Relaxed surfaces of Co5Ga6 (Immm)

Miller indices refer to the conventional cell with roughly a = 4.1 Å, b = 5.6 Å, c = 12.2 Å. A slab's termination, or an adsorbate's site, needn't be the most stable one. Unless it was free, the lattice is the bulk crystal's, which may come from another functional.

A (001) slab with Co3Ga14 beyond the crystal's formula (38 Co and 56 Ga atoms, net moment 0.2 μB), relaxed in r2SCAN:
94
Lattice="8.0779 0 0 0 11.1885 0 0 0 26.0925" pbc="T T F"
Ga 4.646 1.116 6.884
Ga 7.795 1.128 6.888
Ga 4.646 4.479 6.884
Ga 7.795 4.467 6.888
Ga 0.124 7.053 6.982
Ga 4.246 7.052 6.981
Ga 0.124 9.73 6.982
Ga 4.246 9.731 6.981
Co 6.209 2.797 7.051
Ga 2.185 1.384 8.821
Ga 2.185 4.211 8.821
Co 0.168 2.797 8.862
Co 4.187 2.797 8.868
Co 0.205 5.635 9.004
Co 4.184 5.636 9.014
Ga 2.187 6.997 8.992
Ga 6.225 6.971 9.028
Co 0.155 8.391 9.012
Co 4.209 8.391 9.006
Ga 2.187 9.785 8.992
Ga 6.225 9.812 9.028
Co 0.205 11.147 9.004
Co 4.184 11.147 9.014
Ga 6.223 1.374 9.059
Ga 6.223 4.22 9.059
Co 2.186 2.797 10.865
Ga 0.175 1.444 11.035
Ga 4.185 1.443 11.044
Co 6.223 2.797 11.025
Ga 0.175 4.151 11.035
Ga 4.185 4.151 11.044
Co 2.177 8.391 10.997
Co 6.216 8.391 11.005
Co 2.181 0.014 11.07
Co 6.222 0.02 11.117
Co 2.181 5.581 11.07
Co 6.222 5.574 11.117
Ga 0.158 7.017 11.113
Ga 4.192 7.019 11.114
Ga 0.158 9.765 11.113
Ga 4.192 9.763 11.114
Co 0.119 0.041 13.046
Co 4.158 0.036 13.046
Ga 2.142 1.504 13.003
Ga 2.142 4.09 13.003
Co 0.119 5.553 13.046
Co 4.158 5.558 13.046
Ga 2.14 7.064 13.034
Ga 2.14 9.719 13.034
Ga 6.174 1.504 13.089
Ga 6.174 4.09 13.089
Ga 6.177 7.064 13.059
Ga 6.177 9.719 13.059
Co 2.095 0.02 14.976
Co 6.136 0.014 15.023
Ga 4.132 1.443 15.048
Ga 4.132 4.151 15.048
Co 2.095 5.574 14.976
Co 6.136 5.581 15.023
Ga 0.081 7.017 14.979
Ga 4.125 7.019 14.979
Ga 0.081 9.765 14.979
Ga 4.125 9.763 14.979
Ga 0.064 1.444 15.057
Co 2.094 2.797 15.067
Ga 0.064 4.151 15.057
Co 2.101 8.391 15.088
Co 6.14 8.391 15.096
Co 6.131 2.797 15.228
Ga 2.094 1.374 17.033
Ga 2.094 4.22 17.033
Co 0.034 5.635 17.089
Co 4.133 5.636 17.078
Ga 2.092 6.971 17.064
Ga 6.129 6.997 17.101
Co 0.084 8.391 17.081
Co 4.108 8.391 17.087
Ga 2.092 9.812 17.064
Ga 6.129 9.785 17.101
Co 0.034 11.147 17.089
Co 4.133 11.147 17.078
Co 0.071 2.797 17.231
Co 4.13 2.797 17.224
Ga 6.132 1.384 17.271
Ga 6.132 4.211 17.271
Co 2.107 2.797 19.041
Ga 0.114 7.053 19.11
Ga 4.071 7.052 19.112
Ga 0.114 9.73 19.11
Ga 4.071 9.731 19.112
Ga 0.522 1.128 19.204
Ga 3.671 1.116 19.209
Ga 0.522 4.467 19.204
Ga 3.671 4.479 19.209

A (001) slab with Ga4 beyond the crystal's formula (20 Co and 28 Ga atoms, net moment 0.4 μB), relaxed in r2SCAN:
48
Lattice="5.5943 0 0 0 8.0779 0 0 0 26.0925" pbc="T T F"
Ga 1.269 4.48 6.946
Ga 4.326 4.48 6.946
Ga 1.272 7.908 6.953
Ga 4.322 7.908 6.953
Co 2.797 6.191 7.147
Ga 1.418 2.157 8.875
Ga 4.177 2.157 8.875
Co 2.797 4.181 8.949
Co 2.797 0.134 8.962
Co 0 0.214 9.043
Co 0 4.106 9.037
Ga 1.34 6.198 9.062
Ga 4.254 6.198 9.062
Co 2.797 2.173 10.928
Co 2.797 6.204 11.016
Ga 1.439 0.157 11.08
Ga 4.155 0.157 11.08
Co 0 2.164 11.069
Ga 1.437 4.171 11.079
Ga 4.158 4.171 11.079
Co 0 6.201 11.122
Co 0 0.119 13.046
Ga 1.485 2.138 13.015
Ga 4.109 2.138 13.015
Co 0 4.158 13.046
Ga 1.485 6.178 13.077
Ga 4.109 6.178 13.077
Ga 1.439 0.082 15.013
Ga 4.155 0.082 15.013
Co 0 2.115 14.97
Ga 1.437 4.146 15.013
Ga 4.158 4.146 15.013
Co 0 6.153 15.023
Co 2.797 2.113 15.077
Co 2.797 6.144 15.165
Co 0 0.025 17.049
Ga 1.34 2.119 17.031
Ga 4.254 2.119 17.031
Co 2.797 0.105 17.131
Co 2.797 4.136 17.144
Co 0 4.211 17.056
Ga 1.418 6.16 17.217
Ga 4.177 6.16 17.217
Co 2.797 2.126 18.946
Ga 1.272 0.408 19.139
Ga 4.322 0.408 19.139
Ga 1.269 3.836 19.147
Ga 4.326 3.836 19.147

A (001) slab with Co3Ga16 beyond the crystal's formula (38 Co and 58 Ga atoms, net moment 0.1 μB), relaxed in r2SCAN:
96
Lattice="9.8259 0 0 3.4558 9.1981 0 0 0 30.0099" pbc="T T F"
Ga 5.039 0.134 8.05
Ga 2.521 0.091 8.841
Ga 3.319 7.056 8.833
Ga 7.635 0.238 8.86
Ga 10.361 2.392 8.857
Ga 5.761 2.468 8.931
Ga 4.437 4.729 8.935
Ga 9.256 4.713 8.938
Ga 7.987 6.986 8.911
Co 0.161 0.127 9.066
Co 1.782 1.31 10.921
Ga 4.241 1.257 10.896
Ga 2.67 3.571 10.88
Ga 7.62 3.57 10.946
Ga 6.053 5.891 10.933
Ga 10.999 5.89 10.878
Co 6.992 8.133 10.912
Co 11.861 8.15 10.913
Ga 9.418 8.212 10.908
Co 6.686 1.343 10.955
Ga 9.141 1.316 10.992
Co 5.136 3.598 10.985
Co 10.078 3.633 10.998
Co 3.603 5.837 10.983
Co 8.522 5.857 10.976
Ga 4.518 8.151 10.976
Co 3.483 2.421 12.914
Co 6.826 4.723 12.947
Co 10.17 7.029 12.913
Co 0.184 0.127 12.951
Ga 2.629 0.143 12.989
Co 5.096 0.128 13.03
Ga 7.562 0.107 13.013
Ga 1.057 2.398 13.045
Co 1.911 4.726 13.042
Ga 2.763 7.048 13.036
Co 5.239 7.024 13.046
Ga 7.715 7.004 13.039
Ga 5.923 2.448 13.056
Co 8.412 2.43 13.067
Ga 4.376 4.692 13.062
Ga 9.264 4.754 13.075
Ga 9.228 1.177 15.021
Ga 4.213 1.327 14.989
Co 6.72 1.252 15.005
Ga 2.715 3.477 15
Co 10.042 3.539 15.023
Ga 7.528 3.621 15.024
Ga 6.041 5.783 15.011
Co 3.535 5.851 15.005
Ga 10.855 5.919 14.999
Ga 9.369 8.081 14.986
Ga 4.356 8.225 15.01
Co 6.855 8.163 14.987
Co 5.029 0.074 16.943
Ga 7.632 6.947 16.935
Ga 2.695 7.01 16.948
Ga 2.558 0.106 16.965
Ga 7.517 0.055 16.954
Ga 0.986 2.361 17.021
Ga 5.878 2.396 16.997
Co 8.345 2.376 16.979
Co 1.832 4.678 16.963
Ga 4.308 4.654 16.974
Ga 9.182 4.698 16.971
Co 5.16 6.976 16.968
Co 0.132 0.082 17.096
Co 3.431 2.377 17.059
Co 6.726 4.672 17.097
Co 10.071 6.978 17.063
Ga 4.3 1.188 19.018
Ga 2.553 3.551 19.034
Co 8.375 5.844 19.034
Co 3.467 5.864 19.027
Co 6.818 8.068 19.012
Co 11.761 8.103 19.025
Co 1.833 1.193 19.089
Co 6.754 1.16 19.055
Ga 9.2 1.247 19.114
Ga 7.479 3.49 19.102
Co 5.036 3.552 19.097
Co 9.904 3.569 19.098
Ga 5.897 5.812 19.131
Ga 10.844 5.811 19.077
Ga 4.401 8.131 19.13
Ga 9.277 8.132 19.064
Co 3.454 2.377 20.943
Ga 7.68 0.036 21.079
Ga 5.806 2.266 21.15
Ga 8.91 4.716 21.098
Ga 2.634 6.972 21.075
Ga 7.641 6.989 21.071
Ga 3.08 0.112 21.153
Ga 1.094 2.413 21.169
Ga 3.752 4.646 21.177
Ga 8.402 2.37 21.96

A (001) slab with Co3Ga6 beyond the crystal's formula (38 Co and 48 Ga atoms, net moment 0.2 μB), relaxed in r2SCAN:
86
Lattice="5.5943 0 0 0 16.1558 0 0 0 26.0925" pbc="T T F"
Ga 1.267 12.555 6.951
Ga 4.327 12.555 6.951
Ga 1.283 16.003 6.958
Ga 4.312 16.003 6.958
Co 2.797 14.272 7.143
Ga 1.362 6.203 8.849
Ga 4.232 6.203 8.849
Ga 1.395 10.162 8.836
Ga 4.199 10.162 8.836
Ga 1.4 2.242 8.864
Ga 4.194 2.242 8.864
Co 2.797 12.228 8.935
Co 0 0.248 9.016
Co 2.797 0.178 8.969
Co 0 8.199 9.041
Co 2.797 8.187 9.025
Co 0 12.146 9.03
Co 0 4.207 9.065
Co 2.797 4.24 9.051
Ga 1.341 14.277 9.053
Ga 4.253 14.277 9.053
Co 2.797 10.247 10.943
Co 2.797 2.174 10.963
Co 2.797 6.193 10.986
Co 2.797 14.29 11.008
Ga 1.43 0.168 11.064
Ga 4.165 0.168 11.064
Co 0 2.168 11.091
Ga 1.411 4.185 11.083
Ga 4.183 4.185 11.083
Co 0 6.197 11.137
Ga 1.42 8.202 11.065
Ga 4.174 8.202 11.065
Co 0 10.214 11.09
Ga 1.432 12.238 11.061
Ga 4.162 12.238 11.061
Co 0 14.276 11.103
Co 0 0.119 13.046
Ga 1.479 2.143 13.029
Ga 4.115 2.143 13.029
Co 0 8.197 13.046
Ga 1.489 10.212 13.03
Ga 4.105 10.212 13.03
Co 0 12.242 13.027
Co 0 4.153 13.065
Ga 1.489 6.182 13.062
Ga 4.105 6.182 13.062
Ga 1.479 14.252 13.063
Ga 4.115 14.252 13.063
Ga 1.43 0.071 15.028
Ga 4.165 0.071 15.028
Co 0 2.118 14.989
Ga 1.432 4.156 15.032
Ga 4.162 4.156 15.032
Co 0 6.181 15.002
Ga 1.42 8.193 15.027
Ga 4.174 8.193 15.027
Co 0 10.197 14.955
Ga 1.411 12.209 15.009
Ga 4.183 12.209 15.009
Co 0 14.227 15.002
Co 2.797 2.104 15.084
Co 2.797 6.148 15.15
Co 2.797 10.201 15.107
Co 2.797 14.22 15.129
Ga 1.341 2.117 17.04
Ga 4.253 2.117 17.04
Co 0 12.188 17.028
Co 2.797 12.154 17.041
Co 2.797 0.061 17.123
Co 0 4.249 17.063
Co 0 8.196 17.051
Co 2.797 8.208 17.067
Co 0 16.146 17.076
Co 2.797 4.166 17.157
Ga 1.362 10.191 17.244
Ga 4.232 10.191 17.244
Ga 1.4 14.153 17.229
Ga 4.194 14.153 17.229
Ga 1.395 6.232 17.256
Ga 4.199 6.232 17.256
Co 2.797 2.122 18.949
Ga 1.283 0.392 19.134
Ga 4.312 0.392 19.134
Ga 1.267 3.84 19.142
Ga 4.327 3.84 19.142

A (001) slab with Co3Ga12 beyond the crystal's formula (38 Co and 54 Ga atoms, net moment 1.5 μB), relaxed in r2SCAN:
92
Lattice="8.0779 0 0 0 11.1885 0 0 0 26.0925" pbc="T T F"
Ga 7.809 1.13 6.886
Ga 7.807 4.448 6.878
Ga 4.578 4.428 6.955
Ga 4.217 7.01 7.042
Ga 0.134 7.053 6.982
Ga 0.137 9.71 6.969
Ga 4.5 1.228 7.063
Co 6.204 2.787 7.088
Ga 2.191 1.371 8.843
Ga 2.183 4.206 8.832
Co 0.174 2.785 8.851
Ga 2.263 9.779 8.886
Ga 6.142 9.799 8.903
Co 4.207 2.836 9.005
Co 0.208 5.638 8.991
Ga 2.196 6.986 8.992
Ga 6.215 6.965 9.024
Co 4.204 8.341 9.011
Co 0.153 8.4 9.008
Co 0.209 11.113 8.977
Co 4.186 11.184 9.046
Ga 6.234 1.361 9.076
Ga 6.241 4.226 9.07
Co 4.187 5.571 9.107
Co 2.175 2.8 10.88
Ga 0.171 1.432 11.021
Co 6.231 2.8 11.041
Ga 0.175 4.153 11.042
Co 2.174 8.401 10.977
Co 6.218 8.402 10.986
Ga 4.182 1.426 11.059
Ga 4.185 4.138 11.128
Co 2.171 5.581 11.086
Co 6.231 5.575 11.132
Ga 0.156 7.021 11.107
Ga 4.194 7.032 11.115
Ga 0.154 9.765 11.077
Ga 4.189 9.752 11.088
Co 2.172 11.186 11.056
Co 6.217 11.186 11.094
Co 0.117 0.026 13.031
Co 4.155 0.011 13.036
Ga 2.136 1.495 12.989
Ga 2.14 4.103 13.021
Ga 2.139 7.072 13.038
Ga 2.133 9.708 13.032
Ga 6.177 1.491 13.072
Ga 6.18 4.099 13.104
Co 0.122 5.568 13.062
Co 4.162 5.584 13.057
Ga 6.183 7.074 13.061
Ga 6.178 9.71 13.055
Co 2.086 0.019 14.961
Co 6.146 0.013 15.006
Ga 4.132 1.456 14.965
Ga 4.135 4.169 15.034
Co 2.1 5.597 14.999
Co 6.145 5.597 15.036
Ga 0.085 7.018 15.015
Ga 4.127 7.031 15.004
Ga 0.083 9.761 14.986
Ga 4.123 9.751 14.978
Ga 0.064 1.441 15.05
Co 2.086 2.795 15.052
Ga 0.067 4.162 15.072
Co 2.099 8.381 15.107
Co 6.143 8.382 15.116
Co 6.141 2.794 15.213
Co 4.13 0.023 16.986
Ga 2.075 1.368 17.022
Ga 2.082 4.233 17.016
Co 4.131 5.599 17.047
Co 4.11 2.758 17.088
Co 0.03 5.67 17.116
Co 0.086 8.383 17.085
Co 4.113 8.442 17.082
Ga 2.102 9.818 17.068
Ga 6.12 9.797 17.1
Co 0.031 11.145 17.102
Co 0.065 2.81 17.241
Ga 6.125 4.223 17.25
Ga 2.175 6.984 17.189
Ga 6.054 7.004 17.206
Ga 6.134 1.388 17.261
Co 2.112 2.808 19.005
Ga 3.816 4.366 19.029
Ga 3.739 1.166 19.137
Ga 0.102 7.073 19.124
Ga 0.105 9.73 19.111
Ga 4.099 9.773 19.05
Ga 0.51 1.146 19.214
Ga 0.508 4.464 19.207

A (001) slab with Co3Ga10 beyond the crystal's formula (38 Co and 52 Ga atoms, net moment 0.2 μB), relaxed in r2SCAN:
90
Lattice="5.5943 0 0 0 16.1558 0 0 0 26.0925" pbc="T T F"
Ga 1.331 8.241 6.915
Ga 4.264 8.241 6.915
Ga 1.271 12.565 6.954
Ga 4.324 12.565 6.954
Ga 1.278 16.006 6.952
Ga 4.317 16.006 6.952
Co 2.797 14.283 7.151
Ga 1.397 2.234 8.861
Ga 4.197 2.234 8.861
Ga 1.361 6.156 8.907
Ga 4.233 6.156 8.907
Co 2.797 8.204 8.858
Ga 1.392 10.255 8.937
Ga 4.202 10.255 8.937
Co 2.797 0.182 8.961
Co 0 0.26 9.021
Co 0 8.228 9.006
Co 2.797 12.269 8.962
Co 0 4.187 9.093
Co 2.797 4.212 9.053
Co 0 12.221 9.057
Ga 1.343 14.307 9.061
Ga 4.251 14.307 9.061
Co 2.797 10.242 10.949
Co 2.797 2.172 10.952
Co 2.797 6.22 10.957
Co 2.797 14.297 11.011
Ga 1.433 0.173 11.068
Ga 4.161 0.173 11.068
Co 0 2.18 11.091
Ga 1.424 4.19 11.103
Ga 4.171 4.19 11.103
Co 0 6.222 11.115
Ga 1.432 8.218 11.055
Ga 4.162 8.218 11.055
Co 0 10.23 11.087
Ga 1.441 12.256 11.093
Ga 4.153 12.256 11.093
Co 0 14.294 11.112
Co 0 0.119 13.046
Ga 1.485 2.138 13.025
Ga 4.11 2.138 13.025
Co 0 8.197 13.046
Ga 1.49 10.203 13.041
Ga 4.104 10.203 13.041
Co 0 12.23 13.032
Co 0 4.165 13.061
Ga 1.49 6.191 13.051
Ga 4.104 6.191 13.051
Ga 1.485 14.257 13.068
Ga 4.11 14.257 13.068
Ga 1.433 0.065 15.024
Ga 4.161 0.065 15.024
Co 0 2.101 14.98
Ga 1.441 4.139 15
Ga 4.153 4.139 15
Co 0 6.165 15.006
Ga 1.432 8.176 15.038
Ga 4.162 8.176 15.038
Co 0 10.173 14.978
Ga 1.424 12.204 14.989
Ga 4.171 12.204 14.989
Co 0 14.215 15.002
Co 2.797 2.097 15.082
Co 2.797 6.152 15.144
Co 2.797 10.174 15.136
Co 2.797 14.222 15.14
Ga 1.343 2.088 17.032
Ga 4.251 2.088 17.032
Co 0 4.174 17.036
Co 0 12.207 16.999
Co 2.797 12.182 17.039
Co 2.797 0.057 17.132
Co 2.797 4.125 17.13
Co 0 8.167 17.086
Co 0 16.134 17.072
Ga 1.392 6.139 17.156
Ga 4.202 6.139 17.156
Co 2.797 8.19 17.235
Ga 1.361 10.239 17.185
Ga 4.233 10.239 17.185
Ga 1.397 14.16 17.232
Ga 4.197 14.16 17.232
Co 2.797 2.111 18.942
Ga 1.278 0.388 19.141
Ga 4.317 0.388 19.141
Ga 1.271 3.83 19.139
Ga 4.324 3.83 19.139
Ga 1.331 8.153 19.178
Ga 4.264 8.153 19.178

A (125) slab (40 Co and 48 Ga atoms), relaxed in r2SCAN:
88
Lattice="8.9579 0 0 3.6625 9.1178 0 0 0 26.9059" pbc="T T F"
Ga 6.314 3.668 7.023
Co 5.372 1.442 7.128
Ga 8.214 8.198 7.144
Co 7.379 5.917 7.252
Ga 9.086 4.227 7.48
Co 9.957 6.523 7.643
Ga 10.752 8.904 7.621
Ga 2.838 5.011 7.938
Ga 0.892 0.553 8.039
Co 1.877 2.812 8.206
Co 3.571 7.421 8.193
Ga 5.336 5.733 8.527
Ga 3.561 1.118 8.633
Co 6.268 7.972 8.63
Co 4.535 3.387 8.746
Ga 6.366 1.827 9.249
Co 7.211 4.19 9.285
Ga 8.14 6.495 9.403
Ga 8.963 2.543 9.719
Ga 10.759 7.146 9.836
Co 8.126 0.277 9.901
Co 9.868 4.839 9.888
Co 3.6 5.521 10.318
Co 1.854 0.947 10.42
Ga 2.747 3.251 10.445
Ga 4.618 7.75 10.392
Co 4.507 1.633 10.932
Ga 7.269 8.434 10.869
Ga 5.409 3.992 10.951
Ga 6.265 0.043 11.447
Co 7.17 2.349 11.499
Ga 8.078 4.656 11.509
Co 9.089 6.898 11.587
Co 9.847 3.022 12.02
Ga 9.006 0.76 12.124
Ga 10.871 5.255 12.084
Co 11.776 7.577 12.094
Ga 4.568 5.924 12.554
Co 5.462 8.263 12.613
Ga 2.7 1.495 12.66
Ga 5.358 2.163 13.147
Ga 7.212 6.661 13.101
Co 8.112 8.964 13.135
Co 6.367 4.392 13.201
Co 7.152 0.535 13.705
Ga 8.161 2.764 13.759
Co 9.07 5.08 13.771
Ga 9.969 7.383 13.805
Ga 1.861 3.431 14.246
Co 2.762 5.782 14.293
Ga 3.656 8.12 14.352
Ga 4.513 4.167 14.782
Co 5.406 6.468 14.812
Ga 6.311 8.789 14.822
Co 3.672 1.905 14.886
Co 8.093 7.147 15.319
Ga 5.442 0.271 15.398
Co 6.349 2.578 15.407
Ga 7.254 4.883 15.46
Ga 8.11 0.935 15.955
Co 9.012 3.294 15.974
Ga 9.913 5.611 16.037
Ga 1.814 1.675 16.461
Co 2.708 3.98 16.486
Ga 3.605 6.294 16.514
Co 4.624 8.523 16.588
Co 3.652 0.087 17.018
Co 5.393 4.649 17.005
Ga 6.422 6.898 17.07
Ga 4.556 2.384 17.187
Ga 9.042 7.549 17.503
Co 6.308 0.736 17.622
Ga 7.154 3.1 17.657
Co 8.984 1.54 18.16
Ga 9.958 3.809 18.273
Co 10.914 6.072 18.276
Ga 11.846 8.312 18.378
Co 2.684 2.115 18.7
Co 4.653 6.623 18.713
Ga 3.669 4.373 18.867
Ga 5.386 9.033 18.968
Ga 6.43 5.141 19.285
Co 7.225 7.521 19.263
Ga 4.434 0.699 19.426
Co 9.803 8.128 19.654
Co 8.148 3.485 19.778
Ga 8.968 5.847 19.762
Ga 7.205 1.259 19.884

A (101) slab (40 Co and 48 Ga atoms, net moment 4.9 μB), relaxed in r2SCAN:
88
Lattice="5.5943 0 0 0 12.7686 0 0 0 29.295" pbc="T T F"
Co 0 12.703 7.132
Ga 1.421 1.878 7.591
Ga 4.173 1.878 7.591
Ga 1.359 8.465 7.652
Ga 4.235 8.465 7.652
Co 2.797 10.214 8.224
Co 0 3.72 8.326
Co 0 10.363 8.349
Co 2.797 3.748 8.362
Ga 1.363 5.678 8.753
Ga 4.231 5.678 8.753
Ga 1.517 12.144 8.923
Ga 4.077 12.144 8.923
Co 0 7.594 9.463
Co 2.797 7.554 9.474
Co 0 1.185 9.626
Co 2.797 1.311 9.648
Ga 1.342 3.188 10.239
Ga 4.252 3.188 10.239
Ga 1.43 9.573 10.19
Ga 4.165 9.573 10.19
Co 2.797 5.07 10.807
Co 0 11.45 10.841
Ga 1.351 6.918 11.398
Ga 4.243 6.918 11.398
Ga 1.449 0.534 11.478
Ga 4.146 0.534 11.478
Co 0 2.454 12.125
Co 2.797 2.558 12.139
Co 2.797 8.823 12.052
Co 0 8.919 12.1
Ga 1.323 4.43 12.735
Ga 4.271 4.43 12.735
Ga 1.482 10.783 12.736
Ga 4.112 10.783 12.736
Co 2.797 6.293 13.334
Co 0 6.394 13.386
Co 0 12.648 13.353
Co 2.797 12.759 13.426
Ga 1.366 1.898 14.036
Ga 4.229 1.898 14.036
Ga 1.441 8.276 14.021
Ga 4.154 8.276 14.021
Co 2.797 3.769 14.649
Co 0 10.122 14.646
Ga 1.357 5.615 15.274
Ga 4.238 5.615 15.274
Ga 1.432 11.994 15.259
Ga 4.163 11.994 15.259
Co 0 1.133 15.869
Co 2.797 1.244 15.942
Co 2.797 7.497 15.909
Co 0 7.598 15.961
Ga 1.315 3.109 16.559
Ga 4.279 3.109 16.559
Ga 1.474 9.461 16.56
Ga 4.121 9.461 16.56
Co 2.797 4.973 17.195
Co 0 5.068 17.243
Co 0 11.333 17.156
Co 2.797 11.437 17.17
Ga 1.348 0.589 17.817
Ga 4.246 0.589 17.817
Ga 1.446 6.973 17.897
Ga 4.148 6.973 17.897
Co 2.797 2.441 18.454
Co 0 8.821 18.488
Ga 1.367 4.319 19.105
Ga 4.227 4.319 19.105
Ga 1.455 10.704 19.056
Ga 4.139 10.704 19.056
Co 0 12.58 19.647
Co 2.797 12.706 19.669
Co 0 6.337 19.821
Co 2.797 6.297 19.832
Ga 1.28 1.747 20.372
Ga 4.314 1.747 20.372
Ga 1.434 8.214 20.542
Ga 4.16 8.214 20.542
Co 2.797 3.529 20.946
Co 0 10.144 20.933
Co 2.797 10.171 20.969
Co 0 3.677 21.071
Ga 1.438 5.427 21.643
Ga 4.156 5.427 21.643
Ga 1.376 12.013 21.704
Ga 4.218 12.013 21.704
Co 2.797 1.189 22.163

A (110) slab (40 Co and 48 Ga atoms), relaxed in r2SCAN:
88
Lattice="6.9702 0 0 0.0706 11.9512 0 0 0 27.1306" pbc="T T F"
Co 2.454 4 7.334
Co 5.975 9.976 7.334
Ga 3.607 1.797 7.701
Ga 6.915 3.957 7.693
Ga 0.157 7.773 7.701
Ga 3.465 9.933 7.693
Ga 0.141 0.107 7.847
Ga 3.662 6.082 7.847
Co 1.296 2.077 8.621
Co 4.643 3.907 8.578
Co 1.27 5.849 8.649
Co 4.817 8.053 8.621
Co 1.193 9.883 8.578
Co 4.79 11.825 8.649
Ga 5.906 1.922 9.312
Ga 5.87 5.937 9.325
Ga 2.456 7.898 9.312
Ga 2.42 11.913 9.325
Ga 2.462 3.992 9.68
Ga 5.982 9.967 9.68
Co 3.613 1.924 10.308
Co 0.036 3.929 10.304
Co 0.163 7.9 10.308
Co 3.557 9.905 10.304
Ga 1.225 1.867 11.03
Ga 4.745 7.842 11.03
Ga 4.72 3.975 11.1
Ga 1.342 5.901 11.08
Ga 1.27 9.95 11.1
Ga 4.863 11.876 11.08
Co 5.921 1.908 11.889
Co 5.978 5.941 11.893
Co 2.471 7.884 11.889
Co 2.528 11.916 11.893
Co 2.402 3.851 12.035
Co 5.922 9.826 12.035
Ga 0.058 3.899 12.728
Ga 3.673 5.827 12.705
Ga 3.578 9.874 12.728
Ga 0.223 11.802 12.705
Ga 3.653 1.937 12.782
Ga 0.203 7.913 12.782
Co 1.261 1.857 13.562
Co 1.384 5.898 13.568
Co 4.781 7.832 13.562
Co 4.904 11.874 13.568
Ga 5.962 5.818 14.349
Ga 2.513 11.793 14.349
Ga 5.942 1.928 14.426
Ga 2.587 3.856 14.403
Ga 2.492 7.904 14.426
Ga 6.108 9.832 14.403
Co 0.243 3.904 15.096
Co 3.763 9.88 15.096
Co 3.637 1.814 15.238
Co 3.694 5.847 15.242
Co 0.188 7.79 15.238
Co 0.244 11.822 15.242
Ga 4.895 3.78 16.031
Ga 1.445 9.756 16.031
Ga 1.303 1.854 16.05
Ga 1.42 5.888 16.1
Ga 4.823 7.83 16.05
Ga 4.94 11.864 16.1
Co 2.608 3.826 16.827
Co 6.002 5.831 16.823
Co 6.129 9.801 16.827
Co 2.552 11.806 16.823
Ga 0.183 3.763 17.451
Ga 3.703 9.739 17.451
Ga 3.745 1.817 17.806
Ga 3.71 5.832 17.819
Ga 0.295 7.793 17.806
Ga 0.26 11.808 17.819
Co 1.375 1.905 18.481
Co 1.349 5.678 18.51
Co 4.895 7.881 18.481
Co 4.869 11.653 18.51
Co 4.972 3.848 18.552
Co 1.522 9.823 18.552
Ga 5.953 1.673 19.284
Ga 2.504 7.648 19.284
Ga 2.701 3.797 19.438
Ga 6.008 5.958 19.429
Ga 6.221 9.773 19.438
Ga 2.558 11.933 19.429
Co 0.191 3.754 19.796
Co 3.711 9.73 19.796

A (013) slab (40 Co and 48 Ga atoms), relaxed in r2SCAN:
88
Lattice="8.0779 0 0 2.0792 10.3369 0 0 0 27.0067" pbc="T T F"
Co 3.913 4.429 7.281
Co 7.952 4.429 7.281
Ga 4.015 2.015 7.631
Ga 8.054 2.015 7.631
Ga 1.921 5.743 7.616
Ga 5.96 5.743 7.616
Ga 4.032 9.084 7.727
Ga 8.071 9.084 7.727
Co 2.015 3.312 8.499
Co 6.054 3.312 8.499
Co 3.96 6.729 8.554
Co 7.999 6.729 8.554
Co 6.065 10.186 8.643
Co 10.104 10.186 8.643
Ga 1.961 0.989 9.3
Ga 6 0.989 9.3
Ga 1.961 7.832 9.304
Ga 6 7.832 9.304
Ga 4.016 4.494 9.59
Ga 8.055 4.494 9.59
Co 3.968 2.157 10.237
Co 8.007 2.157 10.237
Co 4.003 8.968 10.277
Co 8.042 8.968 10.277
Ga 1.961 3.306 11.009
Ga 6 3.306 11.009
Ga 3.97 6.652 10.994
Ga 8.009 6.652 10.994
Ga 6.017 10.142 11.073
Ga 10.056 10.142 11.073
Co 1.91 0.97 11.816
Co 5.949 0.97 11.816
Co 1.953 7.838 11.854
Co 5.992 7.838 11.854
Co 3.983 4.348 11.978
Co 8.021 4.348 11.978
Ga 1.947 5.525 12.589
Ga 5.986 5.525 12.589
Ga 3.941 1.997 12.716
Ga 7.98 1.997 12.716
Ga 3.976 9.031 12.728
Ga 8.015 9.031 12.728
Co 1.935 3.179 13.545
Co 5.973 3.179 13.545
Co 3.945 6.683 13.461
Co 7.984 6.683 13.461
Ga 1.904 0.83 14.279
Ga 5.943 0.83 14.279
Ga 1.939 7.864 14.291
Ga 5.978 7.864 14.291
Ga 3.932 4.336 14.418
Ga 7.971 4.336 14.418
Co 1.897 5.514 15.029
Co 5.936 5.514 15.029
Co 3.926 2.023 15.152
Co 7.965 2.023 15.152
Co 3.969 8.892 15.19
Co 8.008 8.892 15.19
Ga 5.981 10.056 15.934
Ga 10.02 10.056 15.934
Ga 1.909 3.21 16.012
Ga 5.948 3.21 16.012
Ga 3.919 6.556 15.998
Ga 7.958 6.556 15.998
Co 1.876 0.893 16.73
Co 5.915 0.893 16.73
Co 1.911 7.704 16.77
Co 5.95 7.704 16.77
Ga 1.864 5.368 17.417
Ga 5.903 5.368 17.417
Ga 3.918 2.03 17.703
Ga 7.957 2.03 17.703
Ga 3.919 8.872 17.707
Ga 7.958 8.872 17.707
Co 5.932 10.012 18.364
Co 9.971 10.012 18.364
Co 1.919 3.133 18.453
Co 5.958 3.133 18.453
Co 3.864 6.549 18.508
Co 7.903 6.549 18.508
Ga 1.847 0.777 19.279
Ga 5.886 0.777 19.279
Ga 3.958 4.119 19.391
Ga 7.997 4.119 19.391
Ga 1.865 7.846 19.376
Ga 5.904 7.846 19.376
Co 1.967 5.432 19.726
Co 6.006 5.432 19.726
